Relaxed surfaces of Ba3ZrNb5O12 (P4/nmm)

Miller indices refer to the conventional cell with roughly a = 6.0 Å, c = 16.7 Å. A slab's termination, or an adsorbate's site, needn't be the most stable one. Unless it was free, the lattice is the bulk crystal's, which may come from another functional.

A (213) slab (30 Ba, 50 Nb, 120 O and 10 Zr atoms), relaxed in r2SCAN with the first 81 atoms held:
210
Lattice="13.2298 0 0 -2.646 18.2698 0 0 0 28.8725" pbc="T T F"
O 7.953 5.04 12.316
Nb 7.276 9.642 12.35
Nb 8.599 0.419 12.392
O 1.368 5.066 12.37
O 0 14.126 12.39
O 6.615 14.126 12.39
Ba 4.63 12.103 12.631
Ba 5.953 2.842 12.692
O 12.568 2.914 12.657
O 11.245 12.03 12.666
Nb 3.969 16.607 12.662
Nb 10.584 16.607 12.662
O 3.969 0.819 12.934
O 10.584 0.819 12.934
Nb 1.984 14.526 12.932
Nb 3.307 5.303 12.974
O 2.631 9.905 13.007
O 9.216 9.879 12.953
O 7.276 7.81 13.233
Ba 0.661 7.76 13.258
O -0.661 16.895 13.258
O 5.247 5.628 13.535
Zr 11.245 10.21 13.545
Nb 12.568 0.99 13.586
O 11.892 5.654 13.589
O 3.969 14.701 13.581
O 10.584 14.701 13.581
O 3.307 3.543 13.823
Ba 8.599 12.678 13.823
Ba 9.922 3.417 13.884
O 1.984 12.552 13.884
Nb 1.323 17.182 13.853
Nb 7.938 17.182 13.853
O 1.323 1.393 14.125
O 7.938 1.393 14.125
O 6.63 10.44 14.118
Nb 5.953 15.105 14.121
Zr 7.276 5.885 14.162
O 0.045 10.466 14.172
Ba 4.63 8.335 14.449
O 3.307 17.47 14.449
O 11.245 8.284 14.474
O 2.661 6.19 14.699
Nb 1.984 10.791 14.733
Nb 3.307 1.569 14.775
O 9.306 6.216 14.753
O 1.323 15.276 14.773
O 7.938 15.276 14.773
O 7.276 4.064 15.04
O 5.953 13.18 15.049
Ba -0.661 13.252 15.015
Nb -1.323 17.757 15.045
Nb 5.292 17.757 15.045
Ba 0.661 3.992 15.075
O 5.292 1.968 15.317
O 11.907 1.968 15.317
O 3.924 11.028 15.336
Nb 9.922 15.675 15.315
Nb 11.245 6.453 15.357
O 10.569 11.054 15.39
Ba 8.599 8.909 15.641
O 1.984 8.96 15.616
O 7.276 18.044 15.641
O -0.045 6.778 15.918
Zr 5.953 11.36 15.928
Nb 7.276 2.139 15.969
O 6.6 6.804 15.972
O -1.323 15.851 15.965
O 5.292 15.851 15.964
Nb 5.292 0.062 16.237
Nb 11.907 0.062 16.237
O 11.245 4.692 16.206
Ba 3.307 13.827 16.206
Ba 4.63 4.567 16.267
O 9.922 13.701 16.267
O 2.646 2.543 16.509
O 9.261 2.543 16.508
Zr 1.984 7.034 16.545
O 1.338 11.59 16.501
Nb 0.661 16.255 16.504
O 7.983 11.616 16.555
O 7.693 8.73 7.733
O 5.757 16.739 7.96
O -1.24 16.668 8.204
O -0.013 7.366 8.481
O 10.055 14.442 8.551
Ba 11.425 5.407 8.655
Ba 5.856 9.997 8.87
O 5.825 12.8 8.935
Ba 7.161 0.636 9.013
O 9.546 3.301 9.047
Zr 8.742 7.858 9.029
Nb 7.392 16.978 8.959
Nb -1.324 14.841 9.146
Nb 5.437 14.987 9.112
O -0.609 10.229 9.293
O 9.326 17.323 9.308
O 10.66 8.231 9.356
O 2.658 17.316 9.449
Zr 4.819 3.528 9.64
O 8.628 5.945 9.59
Ba 2.048 6.234 9.56
O 4.148 8.053 9.597
Nb 3.962 12.912 9.688
O 0.711 15.059 9.683
Nb -1.879 17.362 9.796
O 6.712 3.893 9.908
Nb -0.534 8.502 9.86
O -0.154 3.951 9.953
O -1.291 12.994 10.102
Nb 9.269 15.27 10.112
O 4.587 1.718 10.172
O 3.555 10.935 10.221
Ba 10.27 11.055 10.157
Nb 2.589 15.448 10.21
Ba 11.338 1.759 10.4
Nb 8.705 4.063 10.505
Nb 7.034 13.372 10.533
O 6.657 17.981 10.534
O 7.876 8.693 10.616
O -0.043 17.911 10.612
O 1.314 8.658 10.662
O 4.662 15.913 10.789
Ba 5.972 6.628 11.006
O -0.765 6.666 10.966
O 3.931 4.502 11.106
Zr 3.339 9.063 11.086
Nb 1.945 18.047 11.143
O 10.505 4.529 11.247
Ba 0.663 11.571 11.236
O 2.789 13.54 11.209
O 9.196 13.472 11.162
O 7.198 11.322 11.372
Nb 0.001 15.975 11.438
Nb 6.668 16.009 11.437
Ba 1.92 2.174 11.525
O 8.592 2.392 11.49
O -0.006 0.236 11.733
O 6.609 0.249 11.723
Zr -0.607 4.759 11.748
Nb -1.998 13.948 11.714
O -1.342 9.297 11.773
O 5.372 9.268 11.86
O 3.331 7.099 12.117
O 8.614 16.306 12.055
Ba 10.024 7.16 12.153
O 0.662 0.368 16.83
Ba -0.708 9.532 16.83
O 5.96 9.476 16.88
O 10.6 7.394 17.03
O 3.986 7.408 17.108
O 2.635 16.432 17.14
Nb 11.26 2.727 17.214
O 9.299 16.444 17.193
Nb 9.923 11.929 17.263
Nb 9.285 0.666 17.435
Ba 7.341 14.43 17.446
Nb 2.653 0.683 17.463
O 2.087 5.26 17.591
O 5.139 12.259 17.633
O 0.541 14.357 17.552
O 6.506 3.134 17.696
Ba 8.565 5.096 17.721
O -1.358 12.239 17.678
O 0.047 3.158 17.77
Nb 5.962 7.627 17.838
Nb 4.666 16.844 17.761
O 9.763 10.121 18.029
O 4.617 0.761 18.101
O 1.273 8.059 18.212
Zr 0.747 12.373 18.246
O 7.869 7.949 18.273
O -0.036 16.98 18.343
O 6.667 17.025 18.337
Nb 2.218 3.276 18.411
Ba 3.364 10.039 18.357
Ba -2.08 14.87 18.428
Nb 0.048 1.25 18.529
O 5.749 5.76 18.598
O 4.434 14.929 18.642
Nb 6.607 1.202 18.663
O 9.289 12.846 18.731
Zr 9.99 8.086 18.826
O 10.64 3.636 18.926
Ba 12.363 5.601 18.912
O 2.546 12.94 19.006
O 0.571 10.576 19.109
Nb 8.532 17.603 19.098
O 8.522 1.582 19.206
Nb 5.359 3.782 19.218
O 5.277 8.439 19.348
Ba 7.203 10.744 19.283
Nb 4.751 13.037 19.34
O 3.938 17.601 19.424
O 11.864 8.531 19.483
O 9.884 6.359 19.574
O 10.522 17.643 19.633
Nb 10.377 1.805 19.716
O 6.491 13.37 19.747
Ba 2.153 15.784 19.717
Nb 3.872 1.675 19.799
Nb 0.636 8.606 19.922
Nb -0.75 17.948 19.921
O 3.496 3.853 19.967
Ba 3.332 6.634 20.042
O 4.65 11.442 20.219
O 0.671 6.852 20.546
O 2.261 9.019 20.642
O 10.639 0.128 20.751
O 3.455 0.033 20.981

A (212) slab (30 Ba, 50 Nb, 120 O and 10 Zr atoms), relaxed in r2SCAN with the first 78 atoms held:
210
Lattice="13.2298 0 0 2.646 17.2853 0 0 0 28.4342" pbc="T T F"
O 7.893 0.888 12.309
Ba 3.307 3.038 12.328
O 9.922 3.091 12.311
O 11.862 5.178 12.319
O 13.891 7.349 12.331
Ba 7.276 7.426 12.307
O 2.646 9.463 12.346
O 9.261 9.463 12.346
O 11.245 11.68 12.328
O 6.615 13.898 12.31
O 13.23 13.898 12.31
Ba 15.214 15.935 12.349
O 8.599 16.068 12.307
O 1.308 0.906 12.366
O 5.277 5.196 12.376
Zr 13.891 5.425 12.95
Nb 4.63 9.784 12.938
Zr 9.922 1.056 12.965
Nb 6.615 11.883 12.958
Nb 13.23 11.883 12.958
Nb 8.599 13.982 12.977
O 5.307 1.284 13.54
O 9.276 5.574 13.55
O 11.952 1.302 13.597
O 0.661 3.389 13.605
Ba 7.276 3.443 13.587
O 2.691 5.592 13.607
O 4.63 7.698 13.609
Ba 11.245 7.831 13.566
O 6.615 9.868 13.606
O 13.23 9.868 13.606
O 1.984 12.085 13.587
O 3.969 14.303 13.569
O 10.584 14.303 13.569
Ba 5.953 16.34 13.609
O 12.568 16.417 13.584
Nb 0.661 1.454 14.227
Nb 4.63 5.837 14.207
Nb 8.599 10.194 14.196
Nb 3.969 12.288 14.217
Nb 10.584 12.288 14.217
Nb 12.568 14.382 14.238
O 2.601 1.698 14.828
Ba 11.245 3.848 14.847
O 4.63 3.901 14.83
O 6.57 5.988 14.838
Ba 1.984 8.236 14.825
O 5.953 12.49 14.847
O 7.938 14.708 14.829
O 14.553 14.708 14.829
O 3.307 16.878 14.825
O 9.246 1.717 14.885
O 13.215 6.007 14.895
O 8.599 8.159 14.85
O 3.969 10.273 14.865
O 10.584 10.273 14.865
Ba 9.922 16.745 14.868
Zr 4.63 1.866 15.484
Zr 8.599 6.235 15.469
Nb 12.568 10.594 15.457
Nb 7.938 12.693 15.477
Nb 14.553 12.693 15.477
Nb 3.307 14.792 15.496
O 6.66 2.112 16.115
O 13.245 2.094 16.058
O 8.599 4.199 16.123
Ba 1.984 4.253 16.106
O 3.984 6.384 16.069
O 10.629 6.402 16.126
O 12.568 8.508 16.128
Ba 5.953 8.641 16.085
O 7.938 10.678 16.124
O 14.553 10.678 16.125
O 9.922 12.895 16.106
O 5.292 15.113 16.088
O 11.907 15.113 16.088
O 7.276 17.227 16.103
Ba 13.891 17.15 16.128
O 4.565 8.504 7.744
Nb 10.74 9.902 8.082
Zr 10.145 16.526 8.23
Nb 2.795 8.192 8.421
O 12.593 10.463 8.452
Ba 4.587 1.742 8.614
O 13.6 4.378 8.585
Ba 8.542 6.165 8.647
O 10.487 8.051 8.552
O 8.023 12.534 8.596
O 14.664 12.653 8.608
O 9.744 14.698 8.557
O 12.012 16.896 8.639
O 11.199 1.613 8.726
O 6.98 3.975 8.731
O 2.338 6.342 8.681
Ba 3.273 14.552 8.722
O 5.602 16.913 8.74
Nb 8.022 10.616 9.084
Nb 14.531 10.741 9.127
Nb 5.796 8.599 9.224
Nb 9.886 12.7 9.223
Nb 2.018 4.356 9.328
Nb 13.883 17.193 9.367
O 4.039 4.259 9.609
O 6.568 0.124 9.73
Ba 8.704 2.363 9.745
Ba 12.546 6.623 9.688
O 3.301 10.859 9.727
Ba 7.158 14.885 9.707
O 15.849 17.249 9.738
O 2.051 2.41 9.757
O 7.888 8.621 9.783
O 5.176 13.073 9.84
O 11.891 13.053 9.796
O 14.011 15.208 9.768
O 10.454 4.551 9.907
O 6.06 6.624 9.854
O 1.515 8.675 9.88
Zr 1.999 0.214 10.331
Zr 5.981 4.607 10.285
Nb 9.889 8.931 10.398
Nb 11.898 11.021 10.41
Nb 5.207 11.11 10.371
Nb 13.868 13.155 10.363
Ba 12.538 2.741 10.736
O 7.247 11.262 11.018
O 9.273 13.468 11.047
O 10.636 0.382 11.099
O 4.029 0.572 11.15
O 5.963 2.564 11.082
O 1.472 4.858 11.078
O 11.922 9.005 11.092
O 5.309 9.071 11.124
O 2.621 13.479 11.086
O 4.599 15.594 11.097
O 7.98 4.828 11.197
O 9.872 6.923 11.15
Ba 11.287 15.421 11.172
Ba 3.401 6.986 11.288
Nb 13.904 9.381 11.64
Nb 2.626 11.443 11.64
Nb 9.226 11.433 11.623
Nb 5.926 0.664 11.744
Nb 9.904 5.034 11.674
Nb 4.626 13.556 11.748
Nb 12.597 6.612 16.687
Nb 3.305 10.995 16.689
Nb 8.62 2.237 16.761
Nb 5.293 13.112 16.781
Nb 11.869 13.142 16.799
Nb 7.242 15.195 16.807
Ba 1.902 0.323 17.206
O 8.692 0.324 17.17
O 10.548 2.463 17.239
Ba 9.869 9.139 17.242
O 3.806 2.485 17.316
O 12.532 4.751 17.309
O 1.251 6.752 17.292
O 7.894 6.924 17.331
O 3.335 8.955 17.322
O 5.303 11.086 17.346
O 2.656 15.497 17.318
O 11.907 11.102 17.397
O 13.889 13.314 17.381
O 9.242 15.548 17.41
Ba 6.021 4.538 17.698
Zr 12.568 2.707 18.138
Zr 3.322 7.042 18.124
Nb 7.303 11.419 18.083
Nb 2.627 13.433 18.054
Nb 9.199 13.572 18.139
Nb 11.263 15.718 18.127
O 8.109 2.686 18.536
O 12.542 0.749 18.613
Ba 14.025 9.498 18.589
O 2.657 11.411 18.562
O 9.272 11.495 18.647
O 6.42 15.952 18.629
O 1.28 3.147 18.689
Ba 9.836 4.937 18.674
O 3.239 4.958 18.706
O 11.972 7.17 18.71
O 5.34 7.318 18.698
O 7.151 9.366 18.704
O 4.576 13.537 18.712
O 13.328 16.047 18.749
Ba 5.965 0.579 18.878
Nb 3.327 2.953 19.09
Nb 7.296 7.392 19.067
Nb 11.231 11.876 19.158
Nb 13.273 14.05 19.185
Nb 15.456 16.02 19.217
Nb 6.624 13.873 19.359
O 5.033 3.035 19.711
O 11.595 3.398 19.699
O 7.376 5.693 19.724
O 2.348 7.678 19.692
Ba 4.643 10.031 19.716
O 10.738 16.605 19.664
O 2.948 1.214 19.795
Ba 10.008 1.18 19.811
Ba 13.949 5.518 19.832
O 9.186 7.712 19.777
O 11.477 9.899 19.827
O 6.492 11.89 19.82
O 8.469 14.11 19.869
Nb 5.136 16.444 20.135
Zr 11.042 8.076 20.197
O 12.498 12.709 20.352
Nb 3.879 14.344 20.439
O 3.287 16.389 20.882

A (215) slab (30 Ba, 50 Nb, 120 O and 10 Zr atoms), relaxed in r2SCAN with the first 90 atoms held:
210
Lattice="13.2298 0 0 0 21.1141 0 0 0 28.1853" pbc="T T F"
O 1.308 4.241 12.024
O 7.893 4.203 11.978
Nb 4.63 9.503 11.979
O 1.323 14.71 12.037
O 7.938 14.71 12.037
Nb 11.245 19.985 12.04
O 0.661 7.002 12.293
Ba 7.276 7.046 12.257
O 0.661 17.603 12.257
Zr 9.922 4.595 12.531
O 6.57 9.87 12.514
Nb 3.307 15.226 12.471
O 0 20.496 12.478
O 6.615 20.496 12.478
O 13.215 9.908 12.56
O 5.953 2.236 12.729
Ba 5.953 12.794 12.729
Ba 12.568 2.128 12.817
O 12.568 12.685 12.817
Nb 2.646 18.018 12.773
Nb 9.261 18.018 12.773
O 5.307 5.013 12.985
O 11.952 5.051 13.032
Zr 8.599 10.327 13.015
O 5.292 15.539 13.068
O 11.907 15.539 13.068
Nb 1.984 20.81 13.074
O 4.63 7.919 13.253
Ba 11.245 7.875 13.288
O 4.63 18.432 13.288
O 3.969 0.211 13.509
O 10.584 0.211 13.509
O 3.984 10.681 13.521
Nb 7.276 16.051 13.506
Nb 0.661 5.418 13.566
O 10.629 10.718 13.568
Ba 3.307 2.957 13.848
O 9.922 3.019 13.797
O 3.307 13.56 13.811
Ba 9.922 13.622 13.76
Nb 0 18.847 13.804
Nb 6.615 18.847 13.804
O 2.601 5.861 14.04
Nb 12.568 11.161 14.041
Nb 5.953 0.529 14.102
O 9.246 5.899 14.086
O 2.646 16.368 14.099
O 9.261 16.368 14.099
Ba 1.984 8.704 14.319
O 8.599 19.261 14.319
O 8.599 8.66 14.355
O 1.323 1.04 14.54
O 7.938 1.04 14.54
Nb 11.245 16.883 14.534
Zr 4.63 6.252 14.593
O 1.278 11.528 14.576
O 7.923 11.566 14.623
O 0.661 3.894 14.791
Ba 0.661 14.451 14.791
Nb 3.969 19.676 14.835
Nb 10.584 19.676 14.835
Ba 7.276 3.786 14.879
O 7.276 14.343 14.879
O 0.015 6.671 15.047
Nb 9.922 1.354 15.136
O 6.66 6.709 15.094
Zr 3.307 11.985 15.077
O 0 17.197 15.13
O 6.615 17.197 15.13
O 12.568 9.577 15.315
Ba 5.953 9.533 15.351
O 12.568 20.09 15.351
O 5.292 1.869 15.571
O 11.907 1.869 15.571
Nb 8.599 7.076 15.629
O 11.922 12.339 15.584
O 5.337 12.376 15.63
Nb 1.984 17.709 15.568
Ba 4.63 15.28 15.822
Ba 11.245 4.615 15.91
O 4.63 4.677 15.859
O 11.245 15.218 15.873
Nb 1.323 20.505 15.866
Nb 7.938 20.505 15.866
O 10.539 7.519 16.102
O 3.954 7.556 16.149
Nb 7.276 12.819 16.104
Nb 0.661 2.186 16.164
O 3.969 18.026 16.161
O 10.584 18.026 16.161
O 11.848 0.691 8.243
O 11.257 16.357 8.229
O 11.108 3.649 8.384
O 3.97 17.186 8.468
O 10.562 6.661 8.605
Zr 7.376 1.344 8.691
Ba 9.934 19.907 8.795
O 9.261 1.609 8.921
O 9.785 9.598 8.979
Ba 8.683 4.92 9.121
O 7.223 12.74 9.083
Nb 12.674 17.4 9.069
O 2.053 15.064 9.227
Nb 11.34 2.116 9.316
O 1.337 18.04 9.357
Ba 7.221 9.854 9.529
O 8.026 18.002 9.514
Nb 3.902 15.551 9.589
O 7.207 20.793 9.606
O 8.131 7.452 9.68
Ba 0.549 20.81 9.748
Nb 9.962 7.932 9.789
Nb 5.399 13.018 9.752
Nb 10.591 15.464 9.818
O 0.044 2.555 9.943
Nb 3.36 18.263 9.887
O 6.555 2.547 9.953
Ba 12.303 5.418 10.05
O 0.559 10.552 10.022
O 5.952 15.873 10.136
O 5.952 5.309 10.349
O 11.907 18.836 10.35
Nb 8.389 13.546 10.428
O 11.946 8.257 10.526
O 5.244 18.862 10.5
Zr 1.957 3.005 10.638
O 5.225 8.414 10.607
Ba 11.213 11.026 10.567
O 4.86 11.313 10.601
Nb 1.32 16.251 10.607
Nb 7.823 16.329 10.615
O 11.236 0.567 10.826
Ba 4.707 0.451 10.908
O 10.601 13.702 10.874
O 10.606 3.304 11.019
O 3.927 3.424 11.011
Zr 0.603 8.896 10.982
O 4.143 13.93 11.032
Nb 7.251 19.085 10.953
Ba 3.607 6.36 11.152
O 9.896 16.732 11.216
O 9.999 6.225 11.259
O 2.642 19.68 11.449
O 9.264 19.652 11.437
Nb 5.965 3.858 11.468
O 2.701 9.134 11.524
Ba 2.127 11.985 11.518
Nb 12.493 14.445 11.523
O 2.028 1.334 11.617
O 9.338 9.076 11.614
O 8.594 11.953 11.708
Nb 5.27 17.131 11.7
Nb 11.952 17.161 11.663
Ba 8.708 1.356 11.858
O 3.243 10.375 16.337
O 3.314 20.92 16.386
Ba 9.556 10.22 16.462
O 9.143 2.702 16.611
Zr 12.62 7.74 16.613
O 9.309 13.24 16.58
O 2.605 13.273 16.585
Nb 6.015 18.561 16.64
O 2.712 2.74 16.677
Ba 8.564 16.162 16.725
O 8.392 5.477 16.828
O 1.972 16.001 16.758
Nb 5.333 0.165 16.946
Nb 11.911 0.237 16.904
O 7.959 8.268 16.928
Zr 11.303 13.627 16.944
O 1.298 8.36 17.069
O 7.999 18.817 17.115
Nb 4.833 2.986 17.162
Ba 1.871 5.478 17.233
O 1.339 18.864 17.195
O 7.307 11.381 17.266
O 7.262 0.497 17.535
Ba 0.972 11.195 17.542
O 6.689 14.118 17.628
O 0.132 3.453 17.652
O 12.581 6.209 17.696
O 13.154 14.049 17.691
Nb 9.909 19.434 17.748
Nb 2.676 1.013 17.845
Nb 7.919 3.676 17.91
Nb 3.251 8.635 17.868
Ba 12.754 16.99 17.874
Nb 9.244 1.012 17.959
Ba 5.975 6.752 17.991
O 5.079 9.171 18.01
O 6.046 16.908 18.047
O 5.216 19.642 18.079
O 11.93 19.666 18.216
Nb 1.919 14.509 18.301
O 11.14 1.562 18.391
O 6.014 3.975 18.534
Ba 4.573 11.645 18.479
O 3.382 7.004 18.734
O 3.989 14.948 18.672
Nb 12.983 1.892 18.825
Ba 3.301 18.035 18.849
Nb 6.537 1.867 18.876
Nb 0.559 20.464 18.857
O 2.637 9.972 18.995
Zr 5.856 15.25 18.953
O 2.089 12.972 19.233
O 9.309 20.528 19.158
O 2.481 20.627 19.17
O 1.401 15.922 19.369
O 0.041 0.557 20.253

A (213) slab (30 Ba, 50 Nb, 120 O and 10 Zr atoms), relaxed in r2SCAN with the first 78 atoms held:
210
Lattice="13.2298 0 0 -2.646 18.2698 0 0 0 27.7158" pbc="T T F"
Nb 4.63 11.077 11.744
O 3.969 15.64 11.747
O 10.584 15.64 11.747
Nb 5.953 1.854 11.787
O 11.862 6.43 11.766
O 5.277 6.456 11.82
O 9.922 4.362 12.046
Ba 3.307 4.311 12.071
O 1.984 13.446 12.071
O 7.893 2.179 12.348
O 1.308 2.205 12.402
Zr 0.661 6.761 12.358
O 0 11.252 12.394
O 6.615 11.252 12.394
Nb -0.661 15.811 12.399
O 5.953 0.094 12.636
Ba 11.245 9.229 12.636
O 4.63 9.103 12.697
Nb 3.969 13.733 12.666
Nb 10.584 13.733 12.666
Ba 9.922 18.238 12.697
O 9.276 6.992 12.931
Nb 8.599 11.656 12.934
O 1.323 16.214 12.938
O 7.938 16.214 12.938
Zr 9.922 2.436 12.975
O 2.691 7.018 12.985
O 0.661 4.835 13.286
Ba 7.276 4.886 13.262
O 5.953 14.021 13.262
O 5.307 2.741 13.512
Nb 4.63 7.342 13.546
O 11.952 2.767 13.566
O 3.969 11.827 13.586
O 10.584 11.827 13.586
Nb 3.307 16.39 13.588
Ba 1.984 9.804 13.828
Ba 3.307 0.543 13.888
O 9.922 0.615 13.853
O 8.599 9.731 13.862
Nb 1.323 14.308 13.858
Nb 7.938 14.308 13.858
O 6.57 7.579 14.149
Nb -0.661 12.227 14.128
O -1.323 16.789 14.13
O 5.292 16.789 14.13
Nb 0.661 3.004 14.17
O -0.015 7.605 14.203
O 4.63 5.511 14.429
Ba 11.245 5.461 14.454
O 9.922 14.596 14.454
O 2.601 3.329 14.731
Zr 8.599 7.911 14.741
O 9.246 3.355 14.785
O 1.323 12.402 14.777
O 7.938 12.402 14.777
Nb 7.276 16.96 14.782
O 0.661 1.243 15.019
Ba 5.953 10.378 15.019
Nb -1.323 14.883 15.049
Nb 5.292 14.883 15.049
Ba 7.276 1.118 15.08
O -0.661 10.253 15.08
O 3.984 8.141 15.314
Nb 3.307 12.806 15.317
O 2.646 17.364 15.322
O 9.261 17.364 15.321
Zr 4.63 3.585 15.358
O 10.629 8.167 15.368
Ba 1.984 6.035 15.645
O 0.661 15.17 15.645
O 8.599 5.985 15.67
O 0.015 3.891 15.896
O 6.66 3.917 15.949
Nb -0.661 8.492 15.929
O -1.323 12.977 15.969
O 5.292 12.977 15.969
Nb -1.984 17.539 15.971
O 8.579 9.32 7.829
O -0.64 13.151 7.867
O 2.151 6.666 7.992
Nb 8.035 11.423 8.001
Ba 7.334 15.459 8.018
O 7.204 18.18 8.037
O 5.349 13.916 8.269
O 6.574 4.374 8.459
O 0.184 4.834 8.46
O 3.407 11.711 8.525
Zr 7.911 0.126 8.564
Ba 4.665 2.673 8.606
Nb 6.751 9.336 8.58
O 10.927 2.366 8.708
Ba -0.689 7.342 8.872
Nb 0.745 13.978 8.93
O 2.751 0.21 9.002
Nb 1.919 5.153 8.952
O 1.111 9.42 8.954
Nb 5.246 12.003 9.005
O 5.95 7.53 9.057
O 4.863 16.629 9.108
Nb -1.391 11.888 9.165
O 2.647 14.495 9.34
Ba -1.951 16.538 9.27
Nb 9.657 9.925 9.431
O 9.318 14.562 9.435
Nb 11.07 0.728 9.458
O 3.97 5.166 9.464
O 2.156 3.154 9.581
Ba 8.683 3.521 9.564
O 10.576 5.427 9.559
O 7.316 12.459 9.572
Ba 3.395 8.228 9.746
Zr 5.967 5.628 9.81
O 13.077 0.885 9.9
O 6.674 1.096 9.893
O 11.777 9.973 9.877
O 5.505 10.12 10.027
Nb 4.618 14.62 9.958
Nb 2.679 12.492 10.183
Nb 9.285 12.647 10.2
O 8.611 17.085 10.179
Ba 1.983 17.164 10.322
Zr 1.929 1.257 10.41
O 9.876 8.026 10.386
Nb 0.628 10.344 10.431
O 0.007 15.052 10.51
Ba 12.43 3.728 10.613
O 1.423 5.921 10.628
O 6.617 15.039 10.588
O 7.961 5.86 10.706
O 11.254 12.857 10.857
O 5.915 3.638 11.01
Nb 9.898 6.235 11.079
O 2.648 10.631 11.146
O 10.57 1.422 11.226
O 4.088 1.547 11.179
O 9.243 10.721 11.232
Nb 8.615 15.232 11.21
Nb 0.044 13.089 11.414
Nb 6.599 13.121 11.431
O -0.733 17.729 11.538
Ba 7.269 8.532 11.631
O 0.534 8.623 11.569
Ba 5.983 17.598 11.684
Ba 11.217 1.8 16.041
Ba 9.889 11.016 16.024
O 3.369 10.883 16.194
O 4.689 1.809 16.309
Nb 2.655 15.499 16.32
Nb 9.294 15.509 16.285
O 7.949 8.938 16.494
Nb 7.274 13.415 16.497
O 6.597 17.925 16.47
O -0.002 17.999 16.508
Nb 8.604 4.092 16.636
O 1.183 8.787 16.554
O -0.649 6.673 16.731
O 4.655 15.749 16.887
O 10.544 4.428 17.026
O 3.865 4.535 17.04
Ba 6.08 6.624 17.081
O 9.272 13.589 17.129
O 2.626 13.542 17.169
Nb 2.057 18.158 17.216
O 8.55 2.253 17.317
Zr 3.369 9.129 17.33
Ba 0.688 11.51 17.411
Nb -0.002 16.103 17.432
O 7.28 11.562 17.53
Nb 6.709 16.038 17.509
O 13.041 0.216 17.636
Ba 1.926 2.232 17.7
Nb -1.955 13.992 17.743
O 6.701 0.261 17.818
O 11.827 9.224 17.828
O 5.452 9.465 17.835
Zr 12.525 4.719 17.912
Ba 9.827 6.834 18.123
O 3.09 7.189 18.148
O 8.611 16.328 18.122
O 7.946 4.905 18.155
Nb 8.778 0.375 18.292
O 1.286 5.104 18.271
Nb 7.436 9.633 18.254
O 0.019 14.178 18.35
O 6.667 14.166 18.289
Ba 4.609 12.255 18.496
O 11.042 11.992 18.59
O 12.441 2.67 18.691
O 2.506 10.125 18.738
Nb 3.937 16.618 18.655
Nb 10.612 16.58 18.659
Ba 5.96 2.971 18.794
Nb 3.38 5.205 18.755
Nb 1.977 14.707 18.902
O 4.178 0.89 18.956
O 7.618 7.996 19
Nb 11.815 0.909 19.056
Ba 0.62 7.685 19.1
Zr 10.617 10.226 19.144
O 5.101 5.511 19.271
O 11.922 5.926 19.27
O -0.707 16.936 19.302
O 3.825 14.702 19.437
O 10.538 14.748 19.437
O 3.171 3.604 19.591
Nb 1.154 17.418 19.633
O 10.019 0.703 19.73
O 8.677 10.454 19.667
Ba 8.574 13.155 19.685
